Relaxed point defects in BSe3W (R3m)

Each is one defect in a periodic cell, named by the atoms that it adds and removes. Nearby atoms may have rearranged, and its site needn't be the most stable one. Unless it was free, the lattice is the bulk crystal's, which may come from another functional.

One interstitial Se atom (B18Se55W18, charge +1, atomic moments summing to 0.9 μB), loosely relaxed in r2SCAN+rVV10:
91
Lattice="-4.9139 -8.5112 0 4.9139 -8.5112 0 1.638 0.9457 20.2866" pbc="T T T"
B 1.639 -14.18 0.901
B 0.002 -11.341 0.902
B 3.276 -11.342 0.9
B -1.637 -8.506 0.898
B 1.639 -8.504 0.896
B 4.914 -8.505 0.896
B -0.003 -5.67 0.903
B 3.276 -5.668 0.899
B 1.637 -2.829 0.905
Se -0.001 -13.231 1.826
Se -1.637 -10.394 1.828
Se 1.639 -10.391 1.826
Se -3.276 -7.559 1.824
Se 0 -7.559 1.825
Se 3.276 -7.557 1.823
Se -1.64 -4.718 1.829
Se 1.637 -4.721 1.825
Se -0.001 -1.881 1.827
Se -0.003 -3.8 5.146
Se -0.004 -15.155 5.157
Se -1.639 -12.312 5.154
Se 1.629 -12.316 5.151
Se -3.276 -9.475 5.156
Se -0.005 -9.479 5.152
Se 3.272 -9.48 5.154
Se -1.644 -6.638 5.151
Se 1.637 -6.639 5.151
W -0.002 -13.271 6.826
W -1.639 -10.43 6.828
W 1.633 -10.435 6.823
W -3.277 -7.592 6.828
W -0.002 -7.593 6.818
W 3.274 -7.595 6.826
W -1.64 -4.751 6.817
W 1.636 -4.75 6.818
W 0.001 -1.922 6.823
Se -0.004 -15.154 8.498
Se -1.641 -12.318 8.494
Se 1.633 -12.319 8.494
Se -3.28 -9.478 8.496
Se -0.002 -9.475 8.492
Se 3.273 -9.488 8.486
Se -1.633 -6.63 8.482
Se 1.628 -6.632 8.478
Se -0.003 -3.806 8.49
Se 2.798 -7.719 11.427
Se -2.872 -7.554 11.567
Se 1.5 -10.572 11.684
Se -1.556 -10.52 11.679
Se 0.009 -7.606 11.713
Se -0.025 -2.087 11.675
Se 0.004 -13.31 11.825
Se -1.646 -4.716 11.848
Se 1.677 -4.74 11.799
Se 4.797 -8.167 12.748
W 1.828 -1.025 13.323
W 2.974 -9.576 13.362
W -0.003 -9.517 13.43
W 1.635 -6.605 13.448
W 1.601 -12.267 13.528
W -1.552 -6.602 13.494
W 0.028 -3.814 13.462
W 3.303 -3.781 13.496
W 0.267 -14.655 13.835
Se -0.009 -1.836 14.996
Se 0.061 -7.586 15.131
Se 3.286 -7.529 15.1
Se 1.642 -4.74 15.15
Se -1.65 -10.378 15.152
Se 1.586 -10.375 15.222
Se -3.109 -7.623 15.165
Se -1.589 -4.707 15.166
Se -0.069 -12.993 15.498
Se 3.277 -9.447 18.546
Se -1.635 -6.61 18.545
Se 1.638 -6.61 18.545
Se 4.914 -6.609 18.544
Se 0 -3.771 18.548
Se 1.635 -0.938 18.548
Se 1.641 -12.282 18.558
Se -0.002 -9.449 18.551
Se 3.265 -3.771 18.565
B -0.001 -13.233 19.477
B -1.642 -10.392 19.483
B 1.64 -10.391 19.479
B -3.275 -7.56 19.472
B 0.002 -7.56 19.475
B 3.276 -7.559 19.472
B -1.634 -4.723 19.478
B 1.632 -4.725 19.482
B -0.001 -1.884 19.478

One interstitial Se atom (B18Se55W18, charge -1, atomic moments summing to 0.8 μB), loosely relaxed in r2SCAN+rVV10:
91
Lattice="-4.9139 -8.5112 0 4.9139 -8.5112 0 1.638 0.9457 20.2866" pbc="T T T"
B 1.638 -14.188 0.858
B -0.001 -11.354 0.86
B 3.275 -11.352 0.858
B -1.638 -8.515 0.858
B 1.637 -8.516 0.859
B 4.914 -8.515 0.861
B -0.001 -5.677 0.855
B 3.274 -5.678 0.86
B 1.636 -2.842 0.859
Se -0.001 -13.243 1.783
Se -1.639 -10.405 1.783
Se 1.636 -10.406 1.784
Se -3.274 -7.565 1.783
Se -0.001 -7.565 1.78
Se 3.274 -7.567 1.784
Se -1.638 -4.73 1.78
Se 1.634 -4.73 1.782
Se -0.001 -1.894 1.783
Se 0.005 -9.474 4.848
Se 0.008 -15.196 4.894
Se -1.64 -12.374 4.868
Se 1.652 -12.373 4.868
Se -3.271 -9.511 4.865
Se 3.281 -9.509 4.865
Se -1.625 -6.663 4.904
Se 1.637 -6.662 4.903
Se 0.006 -3.859 4.903
W 0.008 -13.29 6.53
W -1.602 -10.474 6.493
W 1.618 -10.472 6.495
W -3.258 -7.64 6.55
W 3.274 -7.637 6.548
W 0.006 -1.96 6.534
W 0.008 -7.621 6.57
W -1.636 -4.792 6.578
W 1.653 -4.79 6.579
Se 0.009 -15.189 8.208
Se -1.617 -12.33 8.219
Se 1.63 -12.328 8.218
Se -3.224 -9.552 8.17
Se 3.234 -9.551 8.166
Se 0.005 -9.525 8.203
Se 1.652 -6.681 8.249
Se 0.005 -3.822 8.246
Se -1.64 -6.68 8.25
Se 4.916 -8.514 10.133
Se -0.001 -13.206 12.023
Se -1.646 -10.344 12.02
Se 1.645 -10.346 12.019
Se -1.626 -4.697 12.049
Se 1.623 -4.696 12.049
Se -3.23 -7.474 12.1
Se -0.001 -7.499 12.064
Se 3.229 -7.474 12.098
Se -0.001 -1.837 12.061
W 1.64 -12.235 13.689
W -0.002 -9.405 13.697
W 3.263 -9.388 13.718
W 4.912 -6.555 13.733
W -0.002 -3.737 13.737
W 3.267 -3.723 13.689
W 1.645 -0.876 13.72
W -1.614 -6.554 13.771
W 1.607 -6.552 13.775
Se -0.002 -13.169 15.365
Se -1.632 -10.363 15.365
Se 1.63 -10.364 15.365
Se -0.001 -7.554 15.421
Se -3.276 -7.515 15.404
Se 3.275 -7.516 15.403
Se -1.648 -4.653 15.4
Se 1.646 -4.654 15.401
Se -0.002 -1.83 15.375
Se 1.634 -12.291 18.521
Se -0.001 -9.458 18.521
Se 3.273 -9.456 18.519
Se -1.638 -6.616 18.519
Se 1.637 -6.618 18.518
Se 4.913 -6.616 18.52
Se -0.002 -3.778 18.518
Se 3.276 -3.779 18.519
Se 1.638 -0.944 18.518
B -0.002 -13.241 19.447
B -1.639 -10.405 19.446
B 1.637 -10.405 19.447
B -3.276 -7.566 19.445
B 0 -7.568 19.444
B 3.276 -7.568 19.445
B -1.639 -4.729 19.444
B 1.637 -4.729 19.441
B -0.001 -1.892 19.444

W in place of one B atom (B17Se54W19, charge +1), loosely relaxed in r2SCAN+rVV10:
90
Lattice="-4.9139 -8.5112 0 4.9139 -8.5112 0 1.638 0.9457 20.2866" pbc="T T T"
W 0.101 -9.671 0.268
B 1.679 -8.235 0.566
B 1.636 -14.178 0.817
B 4.89 -8.538 0.817
B -1.691 -8.417 0.832
B -0.008 -5.663 0.762
B 3.261 -5.694 0.77
B 3.28 -11.377 0.947
B 1.624 -2.862 0.897
B 0.054 -11.473 1.343
Se 3.218 -7.598 1.686
Se 1.626 -4.766 1.746
Se -0.048 -13.389 1.803
Se -3.302 -7.562 1.752
Se 0.007 -7.518 1.801
Se -1.617 -4.777 1.773
Se -0.003 -1.891 1.829
Se -1.727 -10.433 2.008
Se 1.679 -10.577 2.135
Se -0.003 -15.16 5.165
Se -1.641 -12.317 5.167
Se 1.638 -12.329 5.177
Se -3.281 -9.474 5.177
Se 0 -9.475 5.173
Se 3.281 -9.478 5.175
Se -1.638 -6.644 5.168
Se 1.638 -6.64 5.168
Se -0.002 -3.802 5.168
W -0.003 -13.275 6.835
W -1.638 -10.432 6.837
W 1.638 -10.436 6.834
W -3.277 -7.594 6.84
W 0.002 -7.594 6.838
W 3.276 -7.595 6.838
W -1.634 -4.762 6.838
W 1.635 -4.758 6.835
W 0 -1.923 6.841
Se -0.002 -15.154 8.508
Se -1.639 -12.317 8.504
Se 1.636 -12.319 8.502
Se -3.275 -9.479 8.509
Se 0.001 -9.481 8.507
Se 3.273 -9.48 8.507
Se -1.635 -6.643 8.51
Se 1.637 -6.64 8.509
Se 0 -3.806 8.509
Se 0.006 -13.236 11.762
Se -1.634 -10.394 11.761
Se 1.643 -10.401 11.76
Se -3.272 -7.561 11.763
Se 0.007 -7.56 11.758
Se 3.28 -7.562 11.764
Se -1.631 -4.724 11.758
Se 1.645 -4.722 11.758
Se 0.004 -1.882 11.761
W 1.645 -12.282 13.432
W 0.007 -9.445 13.428
W 3.279 -9.446 13.431
W -1.632 -6.607 13.427
W 1.642 -6.604 13.433
W 4.919 -6.607 13.432
W 0.003 -3.766 13.426
W 3.284 -3.765 13.428
W 1.642 -0.931 13.433
Se 0.003 -13.233 15.096
Se -1.628 -10.393 15.103
Se 1.644 -10.398 15.102
Se -3.267 -7.558 15.1
Se 0.003 -7.565 15.097
Se 3.281 -7.564 15.101
Se -1.627 -4.723 15.096
Se 1.642 -4.713 15.088
Se 0.002 -1.883 15.103
Se 1.648 -12.432 18.347
Se 1.558 -6.473 18.259
Se 4.937 -6.575 18.392
Se -1.644 -6.588 18.505
Se -0.042 -3.696 18.503
Se 3.302 -3.718 18.476
Se 1.645 -0.948 18.536
Se 3.227 -9.463 18.649
Se 0.088 -9.44 18.618
B 3.208 -7.418 19.157
B 0.016 -7.519 19.306
B 1.624 -4.664 19.34
B 0.033 -13.231 19.352
B 3.237 -13.211 19.398
B -3.288 -7.565 19.392
B -1.606 -10.363 19.483
B 0.009 -1.838 19.52

W in place of one Se atom (B18Se53W19, charge +2), loosely relaxed in r2SCAN+rVV10:
90
Lattice="-4.9139 -8.5112 0 4.9139 -8.5112 0 1.638 0.9457 20.2866" pbc="T T T"
B 1.637 -14.186 0.891
B 0.001 -11.35 0.888
B 3.277 -11.349 0.885
B -1.637 -8.514 0.891
B 1.639 -8.513 0.885
B 4.913 -8.514 0.884
B 0 -5.675 0.889
B 3.277 -5.675 0.886
B 1.64 -2.839 0.887
Se -0.003 -13.236 1.82
Se -1.637 -10.401 1.819
Se 1.638 -10.4 1.812
Se -3.277 -7.564 1.816
Se 0.001 -7.563 1.815
Se 3.275 -7.561 1.811
Se -1.638 -4.725 1.817
Se 1.638 -4.727 1.816
Se 0.002 -1.892 1.811
Se 3.275 -9.45 5.087
Se 0.02 -15.12 5.206
Se -1.636 -12.273 5.211
Se 1.645 -12.301 5.215
Se -3.263 -9.438 5.213
Se -0.014 -9.438 5.214
Se -1.637 -6.61 5.166
Se 1.618 -6.609 5.206
Se -0.009 -3.779 5.214
W -0.013 -13.233 6.88
W -1.638 -10.409 6.893
W 1.709 -10.355 6.885
W 3.275 -7.649 6.869
W -3.236 -7.545 6.865
W -0.039 -7.544 6.866
W -1.636 -4.763 6.871
W 1.65 -4.718 6.879
W -0.072 -1.84 6.888
Se 0.009 -15.15 8.543
Se 1.656 -12.281 8.544
Se 1.63 -6.637 8.542
Se -0.02 -3.764 8.549
Se -1.64 -12.283 8.568
Se -3.305 -9.425 8.557
Se 0.03 -9.425 8.557
W 3.271 -9.41 8.6
Se -1.637 -6.606 8.565
Se 0 -13.251 11.743
Se -1.639 -10.41 11.744
Se 1.651 -10.408 11.732
Se -3.275 -7.575 11.749
Se -0.007 -7.576 11.744
Se 3.275 -7.599 11.727
Se -1.639 -4.743 11.747
Se 1.638 -4.744 11.739
Se -0.014 -1.899 11.732
W 1.637 -12.297 13.404
W 0.001 -9.457 13.404
W 3.274 -9.464 13.417
W -1.64 -6.622 13.412
W 1.636 -6.631 13.4
W 4.909 -6.627 13.403
W -0.002 -3.79 13.403
W 3.273 -3.788 13.403
W 1.632 -0.946 13.406
Se -0.004 -13.252 15.078
Se -1.639 -10.415 15.076
Se 1.635 -10.414 15.078
Se -3.279 -7.575 15.083
Se 0.003 -7.579 15.08
Se 3.273 -7.581 15.078
Se -1.637 -4.735 15.08
Se 1.639 -4.747 15.075
Se -0.001 -1.908 15.078
Se 1.638 -12.291 18.534
Se 0.002 -9.457 18.534
Se 3.278 -9.455 18.53
Se -1.635 -6.617 18.533
Se 1.639 -6.618 18.532
Se 4.913 -6.616 18.529
Se 0 -3.782 18.532
Se 3.276 -3.781 18.532
Se 1.64 -0.947 18.53
B 0.001 -13.24 19.459
B -1.635 -10.406 19.459
B 1.64 -10.404 19.46
B -3.275 -7.568 19.457
B 0.002 -7.568 19.461
B 3.276 -7.567 19.458
B -1.637 -4.73 19.462
B 1.638 -4.731 19.46
B 0.002 -1.895 19.458

W in place of one Se atom (B18Se53W19, charge -2), loosely relaxed in r2SCAN+rVV10:
90
Lattice="-4.9139 -8.5112 0 4.9139 -8.5112 0 1.638 0.9457 20.2866" pbc="T T T"
B 1.638 -14.238 0.949
B 0.126 -11.364 0.943
B 3.155 -11.373 0.948
B -0.019 -5.69 0.946
B 3.299 -5.691 0.948
B 1.629 -8.64 1.009
B -1.617 -8.522 0.954
B 4.889 -8.522 0.955
B 1.637 -2.865 0.959
Se 0.009 -13.28 1.857
Se -1.577 -10.411 1.862
Se -3.279 -7.609 1.851
Se -0.012 -7.547 1.868
Se 3.286 -7.542 1.87
Se -1.646 -4.771 1.854
Se 1.637 -4.739 1.86
Se -0.061 -1.898 1.865
W 1.638 -10.382 2.105
Se 1.637 -12.219 5.028
Se 0.004 -15.117 5.091
Se -1.626 -12.287 5.09
Se 0.029 -9.456 5.058
Se 3.247 -9.455 5.067
Se -3.271 -9.444 5.099
Se -1.638 -6.602 5.097
Se 1.641 -6.591 5.099
Se -0.005 -3.775 5.088
W 0.023 -13.224 6.758
W -1.606 -10.397 6.754
W 1.63 -10.384 6.777
W 0.008 -7.566 6.764
W 3.279 -7.558 6.764
W -3.276 -7.549 6.765
W -1.652 -4.705 6.758
W 1.638 -4.706 6.769
W -0.019 -1.89 6.755
Se 0.002 -15.113 8.434
Se -1.626 -12.278 8.434
Se 1.64 -12.264 8.449
Se -3.273 -9.451 8.418
Se 3.277 -9.442 8.445
Se -1.633 -6.596 8.429
Se 1.642 -6.597 8.433
Se -0.008 -3.766 8.434
Se -0.002 -9.44 8.451
Se 1.638 -10.409 11.748
Se -0.004 -13.243 11.76
Se -1.634 -10.404 11.76
Se -3.277 -7.571 11.756
Se -0.002 -7.567 11.759
Se 3.279 -7.568 11.759
Se -1.637 -4.731 11.755
Se 1.638 -4.731 11.757
Se -0.006 -1.891 11.762
W 1.638 -12.284 13.43
W 0.013 -9.46 13.431
W 3.259 -9.457 13.434
W -1.65 -6.616 13.431
W 1.638 -6.613 13.429
W 4.921 -6.62 13.433
W -0.001 -3.78 13.429
W 3.27 -3.776 13.431
W 1.638 -0.937 13.433
Se -0.001 -13.243 15.101
Se -1.633 -10.403 15.103
Se 1.637 -10.413 15.115
Se -3.276 -7.572 15.11
Se -0.001 -7.568 15.098
Se 3.277 -7.567 15.103
Se -1.637 -4.73 15.102
Se 1.636 -4.732 15.102
Se -0.004 -1.895 15.102
Se 1.643 -12.324 18.588
Se 0.01 -9.478 18.613
Se 3.279 -9.472 18.563
Se -1.641 -6.656 18.593
Se 1.648 -6.642 18.614
Se 4.9 -6.641 18.616
Se -0.006 -3.813 18.59
Se 3.275 -3.792 18.598
Se 1.628 -0.97 18.613
B 0.003 -13.259 19.529
B -1.637 -10.416 19.542
B 1.668 -10.431 19.529
B -3.291 -7.587 19.534
B 0.012 -7.586 19.533
B -1.639 -4.77 19.523
B 1.636 -4.747 19.528
B -0.027 -1.923 19.533
B 3.273 -7.62 19.582

W in place of one Se atom (B18Se53W19, charge -4), loosely relaxed in r2SCAN+rVV10:
90
Lattice="-4.9139 -8.5112 0 4.9139 -8.5112 0 1.638 0.9457 20.2866" pbc="T T T"
B 1.64 -14.194 0.97
B 0.113 -11.281 0.994
B 3.188 -11.313 0.978
B 1.629 -8.632 1.018
B -1.628 -8.492 0.963
B 4.904 -8.488 0.961
B -0.021 -5.674 0.971
B 3.313 -5.668 0.973
B 1.637 -2.832 0.972
Se 0.012 -13.239 1.882
Se -1.606 -10.383 1.862
Se -3.276 -7.567 1.862
Se -0.009 -7.544 1.88
Se 3.292 -7.533 1.881
Se -1.641 -4.732 1.878
Se 1.639 -4.719 1.876
Se -0.039 -1.868 1.857
W 1.661 -10.369 2.133
Se -1.636 -12.321 5.039
Se 1.634 -12.277 5.019
Se 0.048 -9.494 4.993
Se 3.214 -9.498 4.976
Se -1.643 -6.642 5.044
Se 0.004 -15.147 5.057
Se -3.279 -9.488 5.072
Se 1.639 -6.632 5.063
Se -0.001 -3.805 5.052
W -0.015 -13.257 6.719
W -1.583 -10.443 6.711
W 1.638 -10.398 6.734
W -3.269 -7.58 6.721
W -0.012 -7.604 6.716
W 3.28 -7.625 6.715
W -1.638 -4.765 6.719
W 1.647 -4.734 6.725
W -0.073 -1.909 6.708
Se -0.001 -15.152 8.391
Se -1.636 -12.313 8.406
Se 1.635 -12.318 8.401
Se -3.283 -9.501 8.363
Se 0.002 -9.469 8.416
Se 3.262 -9.474 8.428
Se -1.637 -6.644 8.398
Se 1.641 -6.643 8.384
Se -0.003 -3.794 8.388
Se -0.015 -13.248 11.717
Se -1.645 -10.384 11.741
Se 1.646 -10.393 11.693
Se -3.272 -7.551 11.72
Se -0.004 -7.572 11.718
Se 3.265 -7.555 11.729
Se -1.649 -4.717 11.746
Se 1.649 -4.718 11.707
Se -0.013 -1.893 11.721
W 1.591 -12.249 13.407
W 0.055 -9.462 13.405
W 3.258 -9.468 13.405
W -1.633 -6.628 13.408
W 1.612 -6.586 13.405
W 4.932 -6.612 13.408
W 0.038 -3.775 13.404
W 3.277 -3.791 13.406
W 1.6 -0.91 13.408
Se -0.016 -13.249 15.096
Se -1.642 -10.386 15.067
Se 1.646 -10.393 15.116
Se -0.006 -7.577 15.091
Se 3.264 -7.558 15.075
Se -3.272 -7.548 15.094
Se -1.648 -4.717 15.063
Se 1.644 -4.721 15.1
Se -0.017 -1.894 15.088
Se 1.644 -12.279 18.627
Se 0.013 -9.448 18.632
Se 3.282 -9.442 18.588
Se -1.637 -6.61 18.604
Se 1.652 -6.612 18.627
Se 4.903 -6.608 18.632
Se 0.002 -3.776 18.619
Se 3.279 -3.766 18.62
Se 1.632 -0.936 18.626
B -3.281 -7.551 19.542
B 0.007 -7.552 19.544
B -1.635 -4.728 19.547
B 0.01 -13.23 19.555
B -1.638 -10.391 19.559
B 1.673 -10.377 19.579
B 3.277 -7.592 19.602
B 1.638 -4.723 19.554
B -0.02 -1.877 19.565

W in place of one Se atom (B18Se53W19, charge +1, atomic moments summing to 0.9 μB), loosely relaxed in r2SCAN+rVV10:
90
Lattice="-4.9139 -8.5112 0 4.9139 -8.5112 0 1.638 0.9457 20.2866" pbc="T T T"
B 1.639 -14.185 0.887
B 0.001 -11.349 0.884
B 3.276 -11.348 0.882
B -1.637 -8.512 0.886
B 1.639 -8.512 0.883
B 4.915 -8.511 0.882
B 0 -5.674 0.886
B 3.277 -5.674 0.884
B 1.64 -2.838 0.883
Se -0.001 -13.236 1.816
Se -1.637 -10.402 1.815
Se 1.637 -10.4 1.811
Se -3.275 -7.563 1.814
Se 0.001 -7.563 1.814
Se 3.276 -7.562 1.81
Se -1.638 -4.723 1.815
Se 1.638 -4.726 1.814
Se 0.001 -1.889 1.81
Se 3.273 -9.443 5.127
Se 0.016 -15.114 5.246
Se -3.257 -9.436 5.236
Se -0.015 -9.446 5.237
Se -1.636 -6.612 5.211
Se 1.622 -6.604 5.243
Se -0.015 -3.787 5.245
Se -1.641 -12.28 5.25
Se 1.644 -12.294 5.251
W -0.007 -13.232 6.912
W -1.639 -10.405 6.926
W 1.704 -10.347 6.896
W 3.273 -7.667 6.898
W -0.025 -7.556 6.903
W -3.248 -7.549 6.903
W -1.641 -4.757 6.909
W 1.638 -4.721 6.915
W -0.056 -1.842 6.884
Se 0.003 -15.158 8.566
Se -1.642 -12.286 8.596
Se 1.658 -12.266 8.575
Se -3.318 -9.425 8.584
Se 0.041 -9.429 8.583
Se 1.634 -6.653 8.568
Se -1.635 -6.61 8.592
Se -0.029 -3.752 8.579
W 3.309 -9.451 8.715
Se -0.001 -13.249 11.708
Se -1.639 -10.411 11.71
Se 1.651 -10.407 11.709
Se -3.276 -7.575 11.714
Se -0.005 -7.578 11.709
Se 3.274 -7.596 11.705
Se -1.641 -4.741 11.71
Se 1.635 -4.742 11.706
Se -0.016 -1.898 11.708
W 1.637 -12.297 13.373
W -0.001 -9.457 13.374
W 3.275 -9.462 13.394
W -1.64 -6.622 13.376
W 1.634 -6.627 13.371
W 4.912 -6.624 13.372
W -0.004 -3.789 13.373
W 3.272 -3.787 13.372
W 1.634 -0.947 13.374
Se -0.003 -13.25 15.044
Se -1.64 -10.412 15.045
Se -3.277 -7.576 15.047
Se 0 -7.578 15.047
Se 3.274 -7.572 15.05
Se -1.64 -4.738 15.048
Se 1.637 -4.743 15.044
Se 1.632 -10.416 15.051
Se 0.003 -1.908 15.051
Se 1.638 -12.291 18.531
Se 0.001 -9.455 18.53
Se 3.276 -9.455 18.527
Se -1.636 -6.616 18.531
Se 1.638 -6.617 18.53
Se 4.914 -6.617 18.529
Se 0 -3.78 18.53
Se 3.276 -3.781 18.53
Se 1.639 -0.944 18.528
B 0 -13.24 19.459
B -1.637 -10.403 19.459
B 1.639 -10.403 19.459
B -3.275 -7.566 19.458
B 0.002 -7.567 19.461
B 3.276 -7.566 19.458
B -1.637 -4.728 19.461
B 1.638 -4.728 19.46
B 0.001 -1.892 19.457

W in place of one Se atom (B18Se53W19, charge -1, atomic moments summing to 2.5 μB), loosely relaxed in r2SCAN+rVV10:
90
Lattice="-4.9139 -8.5112 0 4.9139 -8.5112 0 1.638 0.9457 20.2866" pbc="T T T"
B -1.634 -8.531 0.948
B 4.913 -8.532 0.949
B 1.638 -2.848 0.945
B 1.641 -14.2 0.958
B 0.033 -11.359 0.976
B 3.242 -11.353 0.976
B 1.642 -8.517 0.959
B -0.014 -5.685 0.955
B 3.292 -5.687 0.957
Se 0.006 -13.25 1.877
Se -1.643 -10.422 1.853
Se -3.274 -7.584 1.858
Se -0.005 -7.576 1.872
Se 3.284 -7.578 1.877
Se -1.64 -4.736 1.873
Se 1.638 -4.74 1.866
Se 0.003 -1.911 1.852
W 1.633 -10.363 2.049
Se 0.003 -15.129 5.084
Se -1.637 -12.292 5.082
Se 1.638 -12.273 5.076
Se -3.276 -9.457 5.083
Se 0.015 -9.468 5.071
Se 3.26 -9.471 5.069
Se -1.641 -6.62 5.087
Se 1.639 -6.619 5.082
Se 0.001 -3.783 5.084
W 0.001 -13.244 6.749
W 0 -7.577 6.747
W 3.278 -7.579 6.746
W -1.634 -10.41 6.752
W 1.638 -10.404 6.763
W -3.277 -7.572 6.752
W -1.638 -4.732 6.75
W 1.641 -4.737 6.751
W -0.004 -1.9 6.752
Se -0.002 -15.129 8.418
Se -1.637 -12.292 8.422
Se 1.637 -12.295 8.422
Se -3.277 -9.459 8.42
Se -0.003 -9.456 8.425
Se 3.279 -9.455 8.426
Se -1.637 -6.619 8.417
Se 1.638 -6.624 8.414
Se 0 -3.785 8.419
Se 0 -13.243 11.767
Se -1.638 -10.407 11.767
Se 1.64 -10.405 11.764
Se -3.277 -7.57 11.764
Se 0.001 -7.569 11.765
Se 3.277 -7.569 11.766
Se -1.638 -4.733 11.765
Se 1.639 -4.734 11.766
Se -0.001 -1.894 11.765
W 1.638 -12.289 13.438
W 0 -9.452 13.438
W 3.276 -9.452 13.439
W -1.639 -6.616 13.438
W 1.638 -6.616 13.438
W 4.914 -6.615 13.438
W 0 -3.778 13.438
W 3.275 -3.779 13.44
W 1.637 -0.941 13.438
Se 0.002 -13.243 15.113
Se -1.637 -10.405 15.113
Se 1.638 -10.405 15.113
Se -3.275 -7.57 15.114
Se 0 -7.567 15.113
Se 3.277 -7.568 15.113
Se -1.637 -4.732 15.112
Se 1.639 -4.733 15.114
Se 0 -1.895 15.113
Se 1.643 -12.301 18.607
Se 0.006 -9.469 18.604
Se 3.276 -9.461 18.596
Se -1.637 -6.631 18.598
Se 1.638 -6.623 18.598
Se 4.914 -6.623 18.6
Se -0.004 -3.788 18.606
Se 3.276 -3.791 18.602
Se 1.632 -0.957 18.603
B 0.005 -13.25 19.535
B -1.638 -10.412 19.529
B -3.279 -7.579 19.527
B 0.005 -7.579 19.526
B 3.276 -7.568 19.541
B -1.636 -4.741 19.534
B 1.634 -4.739 19.534
B 1.646 -10.413 19.555
B -0.008 -1.901 19.556

B in place of one W atom (B19Se54W17, charge +1), loosely relaxed in r2SCAN+rVV10:
90
Lattice="-4.9139 -8.5112 0 4.9139 -8.5112 0 1.638 0.9457 20.2866" pbc="T T T"
B 1.639 -2.833 0.849
B 1.64 -14.177 0.854
B 0.005 -11.341 0.856
B 3.276 -11.34 0.855
B -1.636 -8.507 0.859
B 1.641 -8.508 0.872
B 4.916 -8.507 0.859
B -0.001 -5.668 0.862
B 3.281 -5.668 0.862
Se 0.007 -13.227 1.785
Se -1.639 -10.399 1.777
Se 1.64 -10.399 1.792
Se -3.274 -7.554 1.78
Se -0.003 -7.556 1.791
Se 3.284 -7.556 1.791
Se -1.642 -4.715 1.785
Se 1.64 -4.719 1.782
Se 0.003 -1.885 1.778
Se -3.275 -9.387 5.001
Se 0.077 -14.997 5.128
Se -1.578 -12.277 5.13
Se -0.138 -9.395 5.071
Se 3.417 -9.397 5.072
Se 1.643 -6.622 5.081
Se -1.705 -6.49 5.129
Se -0.047 -3.767 5.129
Se 1.644 -11.658 5.81
W -1.8 -10.405 6.747
W -0.071 -7.564 6.687
W 3.36 -7.558 6.687
W 0.167 -1.894 6.749
W -3.275 -7.565 6.791
W 1.643 -4.716 6.774
W -0.054 -13.241 6.917
W -1.574 -4.731 6.919
B 1.641 -10.674 7.709
Se 0.024 -9.547 8.341
Se 3.255 -9.546 8.335
Se 1.642 -6.703 8.342
Se -0.022 -15.197 8.494
Se -1.677 -12.282 8.498
Se -3.273 -9.43 8.534
Se -1.604 -6.691 8.495
Se 0.054 -3.773 8.501
Se 1.647 -12.416 8.739
Se -0.008 -13.262 11.772
Se -1.636 -10.423 11.764
Se 1.64 -10.422 11.762
Se -3.277 -7.584 11.769
Se 0.003 -7.59 11.76
Se 3.274 -7.586 11.762
Se -1.629 -4.752 11.773
Se 1.638 -4.753 11.766
Se -0.003 -1.912 11.765
W 1.638 -12.306 13.433
W 0 -9.47 13.433
W 3.275 -9.468 13.434
W -1.635 -6.635 13.436
W 1.637 -6.635 13.434
W 4.91 -6.634 13.436
W 0.002 -3.795 13.438
W 3.273 -3.794 13.437
W 1.637 -0.96 13.432
Se 0 -13.261 15.105
Se -1.639 -10.421 15.105
Se 1.639 -10.424 15.104
Se -3.276 -7.589 15.101
Se 0.001 -7.588 15.104
Se 3.274 -7.587 15.105
Se 1.638 -4.751 15.105
Se -1.637 -4.749 15.105
Se 0 -1.91 15.105
Se 1.639 -12.286 18.505
Se 0.002 -9.451 18.503
Se 3.277 -9.447 18.51
Se -1.636 -6.613 18.507
Se 1.641 -6.614 18.512
Se 4.915 -6.613 18.511
Se 0.002 -3.776 18.505
Se 3.277 -3.781 18.506
Se 1.638 -0.938 18.502
B 0.004 -13.236 19.436
B -1.637 -10.401 19.425
B 1.64 -10.398 19.432
B -3.273 -7.562 19.433
B 0.002 -7.562 19.434
B 3.279 -7.56 19.444
B -1.636 -4.723 19.43
B 1.638 -4.725 19.436
B 0.003 -1.887 19.431
